Relaxed structures: Pbcn Mo2C(010) on Pnma Nb2C(100)

2 cells of Mo2C(010) on 3 of Nb2C(100), with [001] along [001]; the film is strained by −1.9% and −4.7% in the plane and +3.6% along its normal. The learned potential PET-MAD placed the film on the substrate, for up to three pairs of terminations. DFT then relaxed up to 6 Å on each side of the interface, with the rest of the substrate held and the rest of the film rigid, and the same atoms of each slab alone.

The interface (34 C, 32 Mo and 36 Nb atoms), relaxed in r2SCAN+rVV10:
102
Lattice="0 4.9641 0 -9.2636 0 0 0 0 40.96" pbc="T T F"
Nb -6.945 3.663 6.698
Nb -3.857 3.663 6.698
Nb -0.769 3.663 6.698
C -8.487 2.401 7.273
C -5.399 2.401 7.273
C -2.312 2.401 7.273
Nb -6.944 1.126 8.138
Nb -3.856 1.126 8.138
Nb -0.768 1.126 8.138
Nb -8.489 3.662 9.237
Nb -5.401 3.662 9.237
Nb -2.313 3.662 9.237
C -6.947 4.945 10.061
C -3.859 4.945 10.061
C -0.771 4.945 10.061
Nb -8.492 1.238 10.891
Nb -5.404 1.238 10.891
Nb -2.316 1.238 10.891
Nb -6.948 3.741 11.909
Nb -3.86 3.741 11.909
Nb -0.772 3.741 11.909
C -8.492 0.051 12.766
C -5.404 0.051 12.766
C -2.316 0.051 12.766
Nb -6.948 1.32 13.632
Nb -3.86 1.32 13.632
Nb -0.772 1.32 13.632
Nb -8.492 3.802 14.654
Nb -5.404 3.802 14.654
Nb -2.316 3.802 14.654
C -6.948 2.533 15.52
C -3.86 2.533 15.52
C -0.772 2.533 15.52
Nb -8.492 1.258 16.377
Nb -5.404 1.258 16.377
Nb -2.316 1.258 16.377
Nb -6.957 3.699 17.412
Nb -3.883 3.707 17.375
Nb -0.766 3.701 17.385
C -2.334 2.43 18.21
C -8.489 2.434 18.262
C -5.421 2.435 18.258
Nb -6.951 1.148 19.139
Nb -3.886 1.155 19.086
Nb -0.787 1.161 19.073
Nb -2.386 3.673 20.055
Nb -8.485 3.55 20.238
Nb -5.437 3.638 20.187
C -0.831 4.868 20.853
C -3.908 4.943 20.984
C -6.928 4.865 21.071
Nb -8.548 1.064 21.742
Nb -2.346 1.339 21.732
Nb -5.351 1.298 21.905
Mo -3.865 3.745 22.778
Mo -1.291 4.121 22.779
Mo -6.657 4.258 23.178
C -0.784 1.173 23.303
C -3.753 1.727 23.331
Mo -8.605 2.776 23.714
Mo -2.122 2.009 24.643
C -5.364 3.561 24.676
Mo -4.417 0.397 24.828
Mo -8.955 0.327 24.884
Mo -6.543 1.882 24.893
C -0.913 3.624 24.872
C -3.151 1.196 26.329
Mo -6.61 4.389 26.333
C -7.754 1.137 26.405
Mo -4.377 2.849 26.433
Mo -1.967 4.51 26.431
Mo -9.008 2.788 26.463
Mo -8.988 0.322 27.909
Mo -4.359 0.349 27.884
Mo -6.591 1.971 27.905
Mo -1.997 1.994 27.92
C -7.78 3.629 27.915
C -3.16 3.661 27.922
C -5.474 1.16 29.491
C -0.842 1.16 29.491
Mo -8.924 2.824 29.48
Mo -4.292 2.824 29.48
Mo -6.654 4.458 29.48
Mo -2.022 4.458 29.48
Mo -8.923 0.35 31.019
Mo -4.291 0.35 31.019
Mo -6.655 1.966 31.018
Mo -2.023 1.966 31.018
C -5.473 3.64 31.011
C -0.841 3.64 31.011
C -7.79 1.157 32.647
C -3.158 1.157 32.647
Mo -9.012 2.811 32.62
Mo -4.38 2.811 32.62
Mo -6.571 4.467 32.615
Mo -1.94 4.467 32.615
Mo -9.034 0.177 33.908
Mo -4.402 0.177 33.908
Mo -6.549 2.133 33.913
Mo -1.917 2.133 33.913
C -7.784 3.642 34.292
C -3.152 3.642 34.292

The strained slab of Pbcn Mo2C(010) alone (16 C and 32 Mo atoms), relaxed in r2SCAN+rVV10:
48
Lattice="0 4.9641 0 -9.2636 0 0 0 0 25.6" pbc="T T F"
C -5.556 1.171 7.257
C -0.925 1.171 7.257
Mo -8.941 2.683 7.597
Mo -4.309 2.683 7.597
Mo -6.802 4.622 7.597
Mo -2.17 4.622 7.597
Mo -8.958 0.333 8.878
Mo -4.326 0.333 8.878
Mo -6.785 2.009 8.879
Mo -2.153 2.009 8.879
C -5.555 3.653 8.866
C -0.923 3.653 8.866
C -7.872 1.171 10.477
C -3.24 1.171 10.477
Mo -9.082 2.839 10.512
Mo -4.45 2.839 10.512
Mo -6.661 4.466 10.511
Mo -2.029 4.466 10.511
Mo -9.055 0.357 12.03
Mo -4.423 0.357 12.03
Mo -6.688 1.985 12.028
Mo -2.056 1.985 12.028
C -7.871 3.653 12.003
C -3.239 3.653 12.003
C -5.556 1.172 13.595
C -0.924 1.172 13.595
Mo -9.006 2.836 13.584
Mo -4.374 2.836 13.584
Mo -6.736 4.47 13.583
Mo -2.104 4.47 13.583
Mo -9.005 0.362 15.123
Mo -4.373 0.362 15.123
Mo -6.737 1.978 15.122
Mo -2.105 1.978 15.122
C -5.555 3.652 15.114
C -0.923 3.652 15.114
Mo -9.094 2.822 16.724
Mo -4.462 2.822 16.724
Mo -6.653 4.479 16.718
Mo -2.021 4.479 16.718
C -7.872 1.168 16.751
C -3.24 1.168 16.751
Mo -9.116 0.189 18.011
Mo -4.484 0.189 18.011
Mo -6.631 2.145 18.016
Mo -1.999 2.145 18.016
C -7.866 3.654 18.395
C -3.234 3.654 18.395

The interface (34 C, 32 Mo and 36 Nb atoms), relaxed in r2SCAN+rVV10:
102
Lattice="0 4.9641 0 -9.2636 0 0 0 0 40.96" pbc="T T F"
Nb -8.489 3.639 6.696
Nb -5.401 3.639 6.696
Nb -2.313 3.639 6.696
C -6.947 4.913 7.279
C -3.859 4.913 7.279
C -0.771 4.913 7.279
Nb -8.492 1.185 8.151
Nb -5.404 1.185 8.151
Nb -2.316 1.185 8.151
Nb -6.947 3.706 9.239
Nb -3.86 3.706 9.239
Nb -0.772 3.706 9.239
C -8.493 0.061 10.036
C -5.405 0.061 10.036
C -2.317 0.061 10.036
Nb -6.948 1.32 10.895
Nb -3.86 1.32 10.895
Nb -0.772 1.32 10.895
Nb -8.492 3.802 11.918
Nb -5.404 3.802 11.918
Nb -2.316 3.802 11.918
C -6.948 2.533 12.784
C -3.86 2.533 12.784
C -0.772 2.533 12.784
Nb -8.492 1.258 13.641
Nb -5.404 1.258 13.641
Nb -2.316 1.258 13.641
Nb -6.948 3.706 14.649
Nb -3.86 3.706 14.649
Nb -0.772 3.706 14.649
C -8.492 2.431 15.506
C -5.404 2.431 15.506
C -2.316 2.431 15.506
Nb -6.948 1.162 16.372
Nb -3.86 1.162 16.372
Nb -0.772 1.162 16.372
Nb -5.405 3.63 17.415
Nb -2.335 3.65 17.391
Nb -8.482 3.656 17.386
C -0.791 4.926 18.232
C -6.935 4.895 18.281
C -3.872 4.902 18.278
Nb -8.499 1.239 19.061
Nb -5.395 1.222 19.139
Nb -2.344 1.241 19.088
Nb -0.809 3.768 20.07
Nb -6.931 3.724 20.192
Nb -3.88 3.764 20.193
C -8.529 0.042 20.853
C -2.337 0.073 20.979
C -5.378 0.037 21.07
Nb -6.993 1.264 21.718
Nb -0.785 1.403 21.751
Nb -3.79 1.395 21.916
Mo -2.291 3.825 22.793
Mo -8.93 4.18 22.766
Mo -5.113 4.325 23.167
C -8.469 1.248 23.31
C -2.197 1.809 23.353
Mo -7.022 2.83 23.79
Mo -0.556 2.086 24.645
C -3.805 3.641 24.674
Mo -2.857 0.474 24.842
Mo -7.398 0.395 24.906
Mo -4.952 1.945 24.925
C -8.633 3.705 24.889
C -1.584 1.274 26.341
Mo -5.049 4.453 26.344
C -6.19 1.207 26.422
Mo -7.455 2.856 26.492
Mo -2.809 2.928 26.453
Mo -0.401 4.592 26.46
Mo -7.422 0.395 27.932
Mo -2.795 0.426 27.899
Mo -5.025 2.042 27.919
Mo -0.433 2.068 27.94
C -6.218 3.698 27.933
C -1.597 3.737 27.944
C -8.541 1.233 29.51
C -3.91 1.233 29.51
Mo -7.359 2.897 29.499
Mo -2.728 2.897 29.499
Mo -5.089 4.531 29.499
Mo -0.458 4.531 29.499
Mo -7.359 0.423 31.038
Mo -2.727 0.423 31.038
Mo -5.091 2.039 31.037
Mo -0.459 2.039 31.037
C -8.54 3.713 31.029
C -3.909 3.713 31.029
Mo -7.448 2.883 32.639
Mo -2.816 2.883 32.639
Mo -5.007 4.54 32.633
Mo -0.375 4.54 32.633
C -6.226 1.229 32.666
C -1.594 1.229 32.666
Mo -7.47 0.25 33.926
Mo -2.838 0.25 33.926
Mo -4.984 2.206 33.932
Mo -0.353 2.206 33.932
C -6.22 3.715 34.311
C -1.588 3.715 34.311

The interface (34 C, 32 Mo and 36 Nb atoms), relaxed in r2SCAN+rVV10:
102
Lattice="0 4.9641 0 -9.2636 0 0 0 0 40.96" pbc="T T F"
Nb -6.945 3.663 6.731
Nb -3.857 3.663 6.731
Nb -0.769 3.663 6.731
C -8.487 2.401 7.306
C -5.399 2.401 7.306
C -2.312 2.401 7.306
Nb -6.944 1.126 8.172
Nb -3.856 1.126 8.172
Nb -0.768 1.126 8.172
Nb -8.489 3.662 9.27
Nb -5.401 3.662 9.27
Nb -2.313 3.662 9.27
C -6.947 4.945 10.094
C -3.859 4.945 10.094
C -0.771 4.945 10.094
Nb -8.492 1.238 10.924
Nb -5.404 1.238 10.924
Nb -2.316 1.238 10.924
Nb -6.948 3.741 11.942
Nb -3.86 3.741 11.942
Nb -0.772 3.741 11.942
C -8.492 0.051 12.8
C -5.404 0.051 12.8
C -2.316 0.051 12.8
Nb -6.948 1.32 13.665
Nb -3.86 1.32 13.665
Nb -0.772 1.32 13.665
Nb -8.492 3.802 14.687
Nb -5.404 3.802 14.687
Nb -2.316 3.802 14.687
C -6.948 2.533 15.553
C -3.86 2.533 15.553
C -0.772 2.533 15.553
Nb -8.492 1.258 16.41
Nb -5.404 1.258 16.41
Nb -2.316 1.258 16.41
Nb -6.954 3.717 17.414
Nb -3.846 3.702 17.411
Nb -0.764 3.691 17.439
C -8.477 2.441 18.293
C -2.301 2.436 18.287
C -5.403 2.455 18.257
Nb -3.848 1.157 19.081
Nb -0.736 1.149 19.154
Nb -6.934 1.185 19.165
Nb -5.433 3.814 20.095
Nb -2.369 3.541 20.256
Nb -8.432 3.614 20.25
C -0.703 4.828 20.949
C -3.927 4.885 21.093
C -6.913 4.942 21.157
Nb -5.176 1.7 21.615
Nb -2.292 1.031 21.706
Nb -8.397 1.236 21.961
Mo -7.168 3.445 22.969
Mo -0.558 4.212 23.018
Mo -4.958 4.653 23.184
C -6.402 1.496 23.322
C -1.104 1.316 23.418
Mo -2.683 2.997 23.421
C -8.424 3.858 24.713
Mo -2.588 0.582 24.847
Mo -5.03 2.211 24.788
C -3.867 3.921 24.825
Mo -7.254 0.549 24.9
Mo -0.365 2.256 25.025
C -3.825 1.405 26.344
Mo -5.034 4.727 26.318
C -8.408 1.383 26.413
Mo -7.251 3.068 26.354
Mo -2.633 3.063 26.357
Mo -0.346 4.679 26.374
Mo -2.685 0.577 27.937
Mo -4.938 2.223 27.948
C -6.115 3.878 27.936
C -1.504 3.881 27.937
Mo -7.314 0.557 27.978
Mo -0.309 2.226 27.968
C -6.128 1.398 29.481
C -1.496 1.398 29.481
Mo -7.31 3.061 29.468
Mo -2.678 3.061 29.468
Mo -4.946 4.7 29.467
Mo -0.314 4.7 29.467
C -8.445 3.88 31.038
C -3.813 3.88 31.038
Mo -7.268 0.571 31.054
Mo -2.636 0.571 31.054
Mo -4.989 2.225 31.055
Mo -0.357 2.225 31.055
C -8.444 1.397 32.605
C -3.812 1.397 32.605
Mo -7.245 3.061 32.565
Mo -2.613 3.061 32.565
Mo -5.007 4.694 32.571
Mo -0.376 4.694 32.571
Mo -7.137 0.573 33.996
Mo -2.505 0.573 33.996
Mo -5.125 2.218 33.996
Mo -0.493 2.218 33.996
C -6.132 3.878 34.251
C -1.5 3.878 34.251

The strained slab of Pbcn Mo2C(010) alone (16 C and 32 Mo atoms), relaxed in r2SCAN+rVV10:
48
Lattice="0 4.9641 0 -9.2636 0 0 0 0 25.6" pbc="T T F"
C -6.105 1.421 7.251
C -1.473 1.421 7.251
Mo -7.076 3.097 7.47
Mo -2.444 3.097 7.47
Mo -5.122 4.716 7.472
Mo -0.49 4.716 7.472
C -8.415 3.906 8.847
C -3.783 3.906 8.847
Mo -7.207 0.595 8.999
Mo -2.575 0.595 8.999
Mo -4.993 2.254 8.995
Mo -0.361 2.254 8.995
Mo -7.217 3.073 10.425
Mo -2.585 3.073 10.425
Mo -4.984 4.739 10.425
Mo -0.352 4.739 10.425
C -8.417 1.425 10.489
C -3.785 1.425 10.489
Mo -7.287 0.593 12.047
Mo -2.655 0.593 12.047
Mo -4.913 2.256 12.047
Mo -0.282 2.256 12.047
C -6.1 3.906 12.026
C -1.469 3.906 12.026
C -6.1 1.424 13.576
C -1.468 1.424 13.576
Mo -7.282 3.087 13.562
Mo -2.65 3.087 13.562
Mo -4.918 4.726 13.562
Mo -0.286 4.726 13.562
Mo -7.24 0.597 15.149
Mo -2.608 0.597 15.149
C -8.417 3.907 15.134
C -3.786 3.907 15.134
Mo -4.961 2.251 15.15
Mo -0.329 2.251 15.15
C -8.416 1.424 16.7
C -3.784 1.424 16.7
Mo -7.217 3.087 16.66
Mo -2.585 3.087 16.66
Mo -4.979 4.721 16.666
Mo -0.348 4.721 16.666
Mo -7.109 0.599 18.091
Mo -2.478 0.599 18.091
Mo -5.097 2.245 18.091
Mo -0.465 2.245 18.091
C -6.104 3.904 18.346
C -1.473 3.904 18.346
